Relaxed crystal structures

HF (Cmcm), relaxed in r2SCAN+rVV10:
{"group": "Cmcm", "cell": {"a": 2.906, "b": 4.418, "c": 5.17}, "sites": [["H", "4c", 0, 0.0667, 0.25], ["F", "4c", 0, 0.8534, 0.25]]}

ClF5 (I4), relaxed in r2SCAN+rVV10:
{"group": "I4", "cell": {"a": 5.818, "c": 4.646}, "sites": [["Cl", "2a", 0, 0, 0], ["F", "2a", 0, 0, 0.3484], ["F", "8c", 0.2765, 0.082, 0.0256]]}

ClF5 (I4), relaxed in r2SCAN:
{"group": "I4", "cell": {"a": 5.945, "c": 4.945}, "sites": [["Cl", "2a", 0, 0, 0], ["F", "2a", 0, 0, 0.3264], ["F", "8c", 0.2705, 0.0819, 0.0233]]}

BrF5 (I4), relaxed in r2SCAN+rVV10:
{"group": "I4", "cell": {"a": 5.912, "c": 4.731}, "sites": [["Br", "2a", 0, 0, 0], ["F", "2a", 0, 0, 0.3661], ["F", "8c", 0.2845, 0.0975, 0.0378]]}

ClOF3 (Cm), relaxed in r2SCAN+rVV10:
{"group": "Cm", "cell": {"a": 6.002, "b": 6.533, "c": 4.738, "beta": 132.27}, "sites": [["Cl", "2a", 0, 0, 0], ["O", "2a", 0.3118, 0, 0.3184], ["F", "2a", 0.9355, 0, 0.6057], ["F", "4b", 0.961, 0.2664, 0.9461]]}

ClO2F3 (Imm2), relaxed in r2SCAN+rVV10:
{"group": "Imm2", "cell": {"a": 5.651, "b": 6.223, "c": 5.266}, "sites": [["Cl", "2a", 0, 0, 0], ["F", "2a", 0, 0, 0.6913], ["O", "4c", 0.225, 0, 0.1137], ["F", "4d", 0, 0.2725, 0.96]]}

RbClF4 (P4/mmm), relaxed in r2SCAN+rVV10:
{"group": "P4/mmm", "cell": {"a": 5.545, "c": 3.815}, "sites": [["Cl", "1a", 0, 0, 0], ["Rb", "1d", 0.5, 0.5, 0.5], ["F", "4j", 0.2308, 0.2308, 0]]}

ClF3 (Imm2), relaxed in r2SCAN+rVV10:
{"group": "Imm2", "cell": {"a": 4.576, "b": 6.314, "c": 4.377}, "sites": [["Cl", "2a", 0, 0, 0], ["F", "2a", 0, 0, 0.3672], ["F", "4d", 0, 0.2727, 0.0173]]}

ClOF3 (Cm), relaxed in r2SCAN:
{"group": "Cm", "cell": {"a": 6.244, "b": 6.64, "c": 4.969, "beta": 133}, "sites": [["Cl", "2a", 0, 0, 0], ["O", "2a", 0.3037, 0, 0.3086], ["F", "2a", 0.9365, 0, 0.6227], ["F", "4b", 0.961, 0.2621, 0.9481]]}
